Relaxed point defects in WN18 (P-3)

Each is one defect in a periodic cell, named by the atoms that it adds and removes. Nearby atoms may have rearranged, and its site needn't be the most stable one. Unless it was free, the lattice is the bulk crystal's, which may come from another functional.

One interstitial Pd atom (N108PdW6, charge +2, atomic moments summing to 1.8 μB), loosely relaxed in r2SCAN+rVV10:
115
Lattice="9.2773 0 -7.2616 -4.6387 8.0344 -7.2616 4.6387 8.0344 7.2616" pbc="T T T"
N 5.52 9.698 -8.558
N 5.655 6.434 -8.546
N -0.265 6.891 -8.455
N 2.748 7.965 -8.539
N 6.108 12.845 -8.454
N 8.077 4.35 -8.449
N 5.139 5.421 -8.416
N 2.121 8.915 -8.419
N 6.655 9.762 -8.418
N 4.548 4.364 -8.328
N 7.864 9.785 -8.318
N 1.494 9.952 -8.338
W 0.073 10.755 -7.251
W 4.564 2.736 -7.238
W 9.266 10.625 -7.236
N 1.45 6.152 -6.2
N 7.865 6.217 -6.206
N 4.608 11.728 -6.199
N 8.881 2.691 -6.103
N 9.355 3.781 -6.092
N -1.401 6.087 -6.097
N 2.65 6.278 -6.079
N -2.102 7.046 -6.115
N 7.156 7.193 -6.081
N -2.801 7.977 -6.068
N 0.286 9.167 -6.053
N 4.105 10.63 -6.082
N 5.984 14.235 -6.089
N 7.164 14.378 -6.09
N 8.432 1.617 -6.046
N 3.14 3.259 -5.973
N 5.836 3.71 -6.044
N 9.525 9.134 -5.965
N 7.791 11.244 -6.035
N 1.245 11.719 -5.984
N 8.316 14.538 -6.025
N 3.776 6.419 -5.925
N 6.472 8.097 -5.923
N 3.654 9.589 -5.931
N 5.476 0.951 -5.018
N 5.821 4.308 -4.993
N 0.812 8.901 -4.996
N -1.899 10.86 -5.01
N 7.274 10.927 -4.989
N 10.359 12.3 -5.014
N 2.66 2.833 -4.946
N 10.125 8.938 -4.931
N 1.113 12.333 -4.948
N 6.008 0.703 -4.03
N 2.156 2.477 -3.978
N 5.854 4.9 -4.008
N 1.309 8.597 -4.005
N 10.682 8.689 -3.959
N -2.351 10.521 -4.01
N 6.74 10.658 -4.007
N 1.051 12.936 -3.973
N 10.307 12.871 -4.019
N 8.225 3.132 -3.292
N 2.538 5.409 -3.257
N 11.63 5.553 -3.252
N -1.406 7.383 -3.306
N 7.967 7.476 -3.259
N 3.424 11.173 -3.258
N 7.118 13.59 -3.287
N -1.031 3.198 -3.242
N 3.269 15.364 -3.233
N 8.163 3.735 -2.317
N 2.004 5.142 -2.275
N 11.176 5.211 -2.254
N -0.849 7.134 -2.334
N 8.464 7.171 -2.269
N 3.455 11.763 -2.272
N 6.616 13.236 -2.318
N -1.083 3.77 -2.247
N 3.801 15.118 -2.245
N 8.031 4.35 -1.282
N 5.622 6.48 -1.332
N -0.248 6.938 -1.301
N 2.805 7.974 -1.342
N 5.501 9.652 -1.338
N 6.138 12.812 -1.289
N 0.961 1.533 -1.238
N 2.113 1.692 -1.174
N 3.293 1.834 -1.176
N 1.486 4.825 -1.23
N 5.171 5.439 -1.182
N 8.99 6.904 -1.212
N 12.076 8.095 -1.195
N 2.121 8.878 -1.183
N 6.627 9.793 -1.183
N 10.676 9.985 -1.167
N -0.078 12.288 -1.171
N 3.439 12.359 -1.22
N 0.395 13.378 -1.16
N 0.843 14.453 -1.218
N 4.669 4.341 -1.067
N 11.377 9.026 -1.148
N 1.413 9.854 -1.057
N 7.826 9.918 -1.061
Pd -0.001 0.001 -0.002
W 9.203 5.316 -0.016
W 0.014 5.446 -0.029
W 4.71 13.333 -0.025
N 7.783 6.116 1.074
N 1.413 6.285 1.054
N 4.728 11.707 1.066
N 3.167 3.224 1.188
N 2.623 6.307 1.153
N 7.157 7.153 1.155
N 9.542 9.179 1.192
N 4.138 10.65 1.153
N 1.2 11.722 1.187
N 3.757 6.371 1.293
N 6.53 8.103 1.276
N 3.622 9.636 1.283

One interstitial Pd atom (N108PdW6, charge +4), loosely relaxed in r2SCAN+rVV10:
115
Lattice="9.2773 0 -7.2616 -4.6387 8.0344 -7.2616 4.6387 8.0344 7.2616" pbc="T T T"
N 8.057 4.34 -8.491
N 5.657 6.406 -8.493
N -0.263 6.924 -8.496
N 2.728 7.984 -8.482
N 5.542 9.709 -8.506
N 6.129 12.825 -8.5
N 6.674 9.785 -8.356
N 5.15 5.391 -8.347
N 2.092 8.926 -8.346
N 1.46 9.96 -8.253
N 4.562 4.332 -8.246
N 7.885 9.813 -8.249
W 4.55 2.717 -7.152
W 9.288 10.614 -7.151
W 0.074 10.782 -7.149
N 8.935 2.601 -6.16
N 1.416 6.16 -6.241
N 7.868 6.185 -6.244
N -2.212 7.036 -6.163
N 4.628 11.749 -6.246
N 7.203 14.462 -6.158
N 8.47 1.515 -6.084
N 9.368 3.69 -6.13
N -1.489 6.113 -6.136
N 2.61 6.291 -6.056
N 7.159 7.154 -6.058
N -2.917 7.982 -6.085
N 4.141 10.651 -6.061
N 6.044 14.287 -6.132
N 8.375 14.609 -6.077
N 5.825 3.658 -5.954
N 0.247 9.2 -5.962
N 7.832 11.25 -5.964
N 3.112 3.239 -5.935
N 3.728 6.432 -5.861
N 6.479 8.052 -5.863
N 9.55 9.117 -5.932
N 3.7 9.615 -5.865
N 1.249 11.753 -5.934
N 5.478 0.935 -4.975
N 5.906 4.338 -4.959
N 0.799 8.792 -4.967
N -1.929 10.864 -4.967
N 7.211 10.984 -4.962
N 10.363 12.321 -4.975
N 2.628 2.788 -4.917
N 10.177 8.917 -4.912
N 1.107 12.393 -4.912
N 6.011 0.713 -3.985
N 2.124 2.412 -3.959
N 6.029 4.995 -4.024
N 1.309 8.36 -4.033
N 10.751 8.661 -3.953
N -2.384 10.512 -3.975
N 6.588 10.767 -4.022
N 10.292 12.894 -3.984
N 1.04 13.014 -3.951
N 8.234 3.054 -3.312
N -1.016 3.178 -3.277
N 11.659 5.557 -3.288
N -1.473 7.407 -3.31
N 7.153 13.657 -3.304
N 3.262 15.357 -3.28
N 2.69 5.304 -3.244
N 7.968 7.711 -3.23
N 3.25 11.078 -3.24
N 8.169 3.676 -2.352
N -0.899 7.152 -2.351
N -1.086 3.752 -2.286
N 2.067 5.087 -2.304
N 11.204 5.206 -2.295
N 8.478 7.279 -2.296
N 3.373 11.733 -2.304
N 6.648 13.281 -2.346
N 3.796 15.134 -2.29
N 5.575 6.456 -1.4
N 2.796 8.02 -1.399
N 5.547 9.639 -1.403
N 8.028 4.318 -1.331
N 1.447 4.821 -1.302
N 9.03 6.871 -1.302
N -0.272 6.952 -1.331
N 3.455 12.41 -1.307
N 6.165 12.83 -1.328
N 0.905 1.461 -1.187
N 5.136 5.419 -1.203
N 12.193 8.089 -1.182
N 2.117 8.919 -1.204
N 6.665 9.78 -1.208
N 0.808 14.554 -1.182
N 2.076 1.608 -1.105
N 3.235 1.782 -1.13
N 11.488 9.035 -1.103
N 10.764 9.958 -1.128
N -0.091 12.38 -1.133
N 0.343 13.469 -1.104
N 4.649 4.321 -1.018
N 1.409 9.889 -1.018
N 7.858 9.911 -1.023
W 9.204 5.291 -0.116
W -0.011 5.453 -0.113
W 4.729 13.352 -0.113
N 7.818 6.108 0.988
N 1.39 6.257 0.983
N 4.714 11.737 0.984
N 2.601 6.285 1.09
N 7.186 7.142 1.081
N 4.126 10.678 1.086
N 3.146 3.245 1.237
N 3.733 6.36 1.241
N 6.549 8.083 1.216
N 9.538 9.146 1.23
N 3.619 9.662 1.232
N 1.219 11.733 1.229
Pd 4.635 8.034 7.254

One interstitial Pd atom (N108PdW6), loosely relaxed in r2SCAN+rVV10:
115
Lattice="9.2773 0 -7.2616 -4.6387 8.0344 -7.2616 4.6387 8.0344 7.2616" pbc="T T T"
N 5.64 6.432 -8.571
N 2.765 7.977 -8.556
N 5.516 9.688 -8.573
N 8.042 4.369 -8.463
N -0.233 6.917 -8.468
N 6.105 12.811 -8.481
N 4.586 4.334 -8.367
N 5.145 5.407 -8.446
N 2.114 8.912 -8.441
N 6.651 9.782 -8.445
N 7.858 9.843 -8.363
N 1.456 9.927 -8.371
Pd 9.276 0 -7.261
W 0.034 5.336 -7.248
W 4.61 13.379 -7.245
N 1.438 6.196 -6.166
N 7.845 6.18 -6.163
N 4.654 11.736 -6.165
N 8.794 2.666 -6.082
N 9.31 3.746 -6.135
N -1.4 6.144 -6.137
N 2.644 6.284 -6.094
N -2.083 7.128 -6.082
N 7.16 7.178 -6.101
N 4.116 10.652 -6.094
N 6.029 14.221 -6.146
N 7.221 14.32 -6.081
N 8.352 1.593 -6.011
N 3.146 3.257 -6.016
N 5.862 3.683 -6.046
N 3.778 6.398 -5.971
N -2.797 8.042 -6.008
N 6.487 8.099 -5.988
N 9.525 9.138 -6.022
N 0.267 9.153 -6.043
N 3.639 9.618 -5.969
N 7.802 11.281 -6.038
N 1.24 11.719 -6.029
N 8.37 14.483 -5.998
N 5.45 0.93 -5.004
N 2.696 2.858 -4.967
N 5.752 4.257 -4.986
N 10.088 8.948 -4.969
N 0.823 8.961 -4.986
N -1.916 10.887 -4.999
N 7.356 10.89 -4.983
N 1.123 12.303 -4.977
N 10.392 12.295 -5.01
N 5.989 0.69 -4.016
N 2.218 2.517 -3.978
N 5.707 4.826 -3.987
N 1.342 8.715 -3.99
N 10.618 8.703 -3.978
N -2.391 10.544 -4.008
N 6.885 10.563 -3.986
N 1.07 12.887 -3.987
N 10.333 12.88 -4.021
N 8.207 3.182 -3.278
N 2.398 5.505 -3.281
N 11.673 5.527 -3.253
N -1.343 7.371 -3.287
N 7.933 7.359 -3.276
N 3.569 11.245 -3.28
N 7.052 13.55 -3.288
N -1.056 3.19 -3.237
N 3.289 15.372 -3.242
N 8.153 3.765 -2.288
N 1.926 5.179 -2.284
N 11.195 5.182 -2.266
N -0.812 7.125 -2.297
N 8.453 7.111 -2.281
N 3.522 11.812 -2.281
N 6.576 13.211 -2.298
N 3.828 15.135 -2.254
N -1.113 3.777 -2.249
N 0.907 1.589 -1.258
N 5.637 6.453 -1.294
N 2.79 7.974 -1.279
N 12.071 8.032 -1.25
N 5.501 9.674 -1.292
N 2.057 1.749 -1.181
N 8.035 4.349 -1.236
N 1.479 4.788 -1.229
N 5.16 5.418 -1.171
N -0.248 6.934 -1.245
N 9.011 6.917 -1.224
N 2.117 8.895 -1.165
N 11.356 8.946 -1.177
N 6.635 9.788 -1.168
N 3.41 12.386 -1.221
N 6.129 12.814 -1.247
N 0.481 13.403 -1.178
N 0.922 14.476 -1.248
N 3.25 1.846 -1.122
N 4.623 4.334 -1.102
N 1.432 9.892 -1.103
N 7.841 9.875 -1.096
N 10.674 9.93 -1.123
N -0.034 12.322 -1.127
W 4.665 2.694 -0.025
W 0.008 5.392 0.013
W -0.005 10.675 -0.019
W 9.237 10.732 -0.01
N 7.823 6.14 1.105
N 1.416 6.227 1.097
N 4.691 11.738 1.104
N 3.169 3.256 1.214
N 2.623 6.287 1.179
N 7.165 7.155 1.176
N 9.511 9.151 1.211
N 4.131 10.666 1.181
N 1.237 11.705 1.202
N 3.758 6.381 1.306
N 6.513 8.09 1.292
N 3.637 9.64 1.305

One interstitial Pd atom (N108PdW6, charge +1, atomic moments summing to 0.9 μB), loosely relaxed in r2SCAN+rVV10:
115
Lattice="9.2773 0 -7.2616 -4.6387 8.0344 -7.2616 4.6387 8.0344 7.2616" pbc="T T T"
N 5.509 9.69 -8.563
N 5.652 6.438 -8.55
N -0.261 6.893 -8.461
N 2.761 7.961 -8.534
N 6.097 12.828 -8.458
N 8.067 4.36 -8.449
N 5.144 5.42 -8.423
N 2.131 8.911 -8.422
N 6.643 9.763 -8.424
N 1.499 9.943 -8.35
N 4.565 4.357 -8.338
N 7.851 9.797 -8.324
W 9.26 10.638 -7.253
W 4.583 2.723 -7.248
N 1.442 6.16 -6.192
N 7.866 6.218 -6.191
N 4.6 11.714 -6.191
N 8.86 2.685 -6.097
N 5.848 3.706 -6.051
N 9.349 3.775 -6.127
N -1.416 6.108 -6.123
N 2.643 6.278 -6.079
N -2.128 7.061 -6.141
N 7.161 7.198 -6.087
N -2.844 7.979 -6.102
N 0.264 9.142 -6.07
N 4.089 10.619 -6.097
N 5.976 14.196 -6.112
N 7.171 14.282 -6.055
N 8.418 1.613 -6.019
N 3.147 3.269 -5.995
N 9.518 9.137 -5.977
N 3.636 9.577 -5.951
N 7.79 11.259 -6.038
N 1.25 11.7 -5.99
N 8.318 14.422 -5.966
N 3.77 6.412 -5.93
N 6.475 8.103 -5.941
N 5.473 0.942 -5.014
N 2.672 2.835 -4.969
N 5.816 4.303 -5
N 0.803 8.904 -5.013
N -1.893 10.869 -5.013
N 7.297 10.923 -4.986
N 1.116 12.315 -4.957
N 10.365 12.285 -5.015
N 10.116 8.945 -4.942
N 6.005 0.689 -4.027
N 2.172 2.468 -4.003
N 5.836 4.893 -4.013
N 1.306 8.614 -4.02
N 10.674 8.7 -3.968
N -2.351 10.522 -4.018
N 6.783 10.644 -3.996
N 1.049 12.92 -3.983
N 10.305 12.855 -4.018
N 8.227 3.148 -3.282
N 2.494 5.424 -3.269
N -1.398 7.371 -3.295
N 3.443 11.18 -3.253
N 7.102 13.6 -3.261
N -1.03 3.216 -3.245
N 11.63 5.551 -3.245
N 7.969 7.458 -3.244
N 3.274 15.379 -3.236
N 8.16 3.754 -2.307
N 1.98 5.146 -2.278
N 11.17 5.202 -2.251
N -0.84 7.126 -2.321
N 8.473 7.167 -2.252
N 3.462 11.769 -2.265
N 6.604 13.234 -2.294
N -1.089 3.786 -2.248
N 3.805 15.127 -2.249
N 0.958 1.648 -1.297
N 8.026 4.369 -1.275
N 5.64 6.492 -1.313
N -0.241 6.934 -1.286
N 2.801 7.967 -1.323
N 5.505 9.657 -1.333
N 6.13 12.802 -1.267
N 2.106 1.788 -1.209
N 3.301 1.873 -1.153
N 1.488 4.81 -1.226
N 5.188 5.449 -1.168
N 9.012 6.928 -1.195
N 12.12 8.092 -1.16
N 2.115 8.872 -1.177
N 6.632 9.792 -1.184
N 3.429 12.365 -1.213
N 0.416 13.386 -1.167
N 0.858 14.459 -1.245
N 4.677 4.355 -1.074
N 11.404 9.01 -1.122
N 1.411 9.853 -1.074
N 7.833 9.909 -1.071
N 10.692 9.964 -1.141
N -0.072 12.297 -1.137
Pd -0.001 0.001 -0.001
W 4.701 2.706 -0.01
W 9.214 5.329 0.006
W 0.019 5.432 -0.011
W 4.691 13.345 -0.015
N 7.778 6.125 1.086
N 1.426 6.274 1.062
N 4.711 11.714 1.076
N 3.178 3.24 1.192
N 2.635 6.308 1.16
N 7.146 7.157 1.158
N 9.539 9.177 1.198
N 4.132 10.65 1.16
N 1.208 11.712 1.186
N 3.769 6.38 1.299
N 6.517 8.108 1.27
N 3.625 9.632 1.287

One interstitial Pd atom (N108PdW6, charge +3, atomic moments summing to 0.9 μB), loosely relaxed in r2SCAN+rVV10:
115
Lattice="9.2773 0 -7.2616 -4.6387 8.0344 -7.2616 4.6387 8.0344 7.2616" pbc="T T T"
N 8.062 4.345 -8.457
N 5.657 6.414 -8.504
N -0.267 6.919 -8.496
N 2.731 7.976 -8.483
N 5.521 9.686 -8.517
N 6.118 12.824 -8.499
N 5.148 5.4 -8.359
N 2.094 8.918 -8.358
N 6.654 9.749 -8.371
N 4.56 4.341 -8.258
N 7.864 9.769 -8.265
N 1.46 9.951 -8.276
W 4.56 2.72 -7.158
W 9.268 10.613 -7.199
W 0.063 10.766 -7.172
N 1.423 6.154 -6.233
N 7.873 6.243 -6.235
N -2.2 7.025 -6.173
N 4.623 11.745 -6.233
N 7.205 14.438 -6.167
N 8.856 2.714 -6.085
N 9.344 3.798 -6.098
N -1.468 6.105 -6.149
N 2.617 6.281 -6.056
N 7.16 7.21 -6.075
N -2.916 7.958 -6.1
N 4.131 10.648 -6.065
N 6.041 14.263 -6.13
N 8.37 14.595 -6.109
N 8.393 1.646 -6.003
N 5.826 3.673 -5.973
N 0.242 9.187 -5.985
N 7.815 11.271 -6.008
N 1.258 11.735 -5.96
N 3.12 3.243 -5.942
N 3.736 6.423 -5.865
N 6.469 8.103 -5.883
N 9.53 9.142 -5.918
N 3.688 9.61 -5.879
N 5.476 0.936 -4.975
N 5.902 4.343 -4.971
N 0.797 8.799 -4.984
N -1.934 10.866 -4.979
N 7.234 10.987 -4.987
N 10.356 12.299 -5.007
N 2.635 2.79 -4.926
N 10.162 8.934 -4.906
N 1.119 12.387 -4.946
N 6.005 0.708 -3.983
N 2.128 2.411 -3.97
N 6.023 4.992 -4.031
N 1.311 8.38 -4.045
N 10.743 8.675 -3.95
N -2.404 10.516 -3.993
N 6.637 10.76 -4.03
N 10.281 12.867 -4.011
N 1.054 13.018 -3.992
N 8.221 3.052 -3.272
N -1.005 3.201 -3.252
N 11.68 5.554 -3.272
N -1.467 7.396 -3.315
N 7.149 13.659 -3.293
N 3.269 15.364 -3.283
N 2.641 5.31 -3.235
N 7.965 7.691 -3.218
N 3.253 11.079 -3.234
N -0.886 7.137 -2.359
N 8.157 3.684 -2.318
N -1.08 3.77 -2.257
N 2.044 5.083 -2.278
N 11.211 5.203 -2.286
N 8.479 7.272 -2.28
N 3.375 11.727 -2.293
N 6.642 13.279 -2.337
N 3.799 15.135 -2.291
N 5.589 6.46 -1.385
N 2.805 7.968 -1.379
N 5.54 9.648 -1.398
N 8.019 4.337 -1.305
N 1.464 4.797 -1.257
N -0.254 6.93 -1.347
N 9.036 6.883 -1.28
N 3.451 12.395 -1.29
N 6.157 12.826 -1.321
N 0.883 14.424 -1.263
N 0.907 1.476 -1.155
N 5.145 5.422 -1.199
N 12.193 8.113 -1.164
N 2.115 8.861 -1.188
N 6.659 9.79 -1.206
N -0.067 12.272 -1.166
N 0.421 13.355 -1.179
N 2.072 1.633 -1.097
N 3.235 1.808 -1.133
N 11.477 9.045 -1.09
N 10.745 9.965 -1.113
N 4.654 4.325 -1.031
N 1.401 9.829 -1.028
N 7.853 9.917 -1.029
W 9.214 5.303 -0.091
W 0.012 5.46 -0.067
W 4.716 13.351 -0.105
N 7.818 6.119 1.012
N 1.415 6.303 1.003
N 4.716 11.726 0.996
N 2.624 6.321 1.108
N 7.183 7.151 1.093
N 4.128 10.667 1.098
N 3.159 3.246 1.234
N 6.545 8.093 1.218
N 9.543 9.152 1.23
N 3.62 9.653 1.242
N 1.214 11.725 1.193
N 3.758 6.384 1.255
Pd 4.639 8.033 7.259
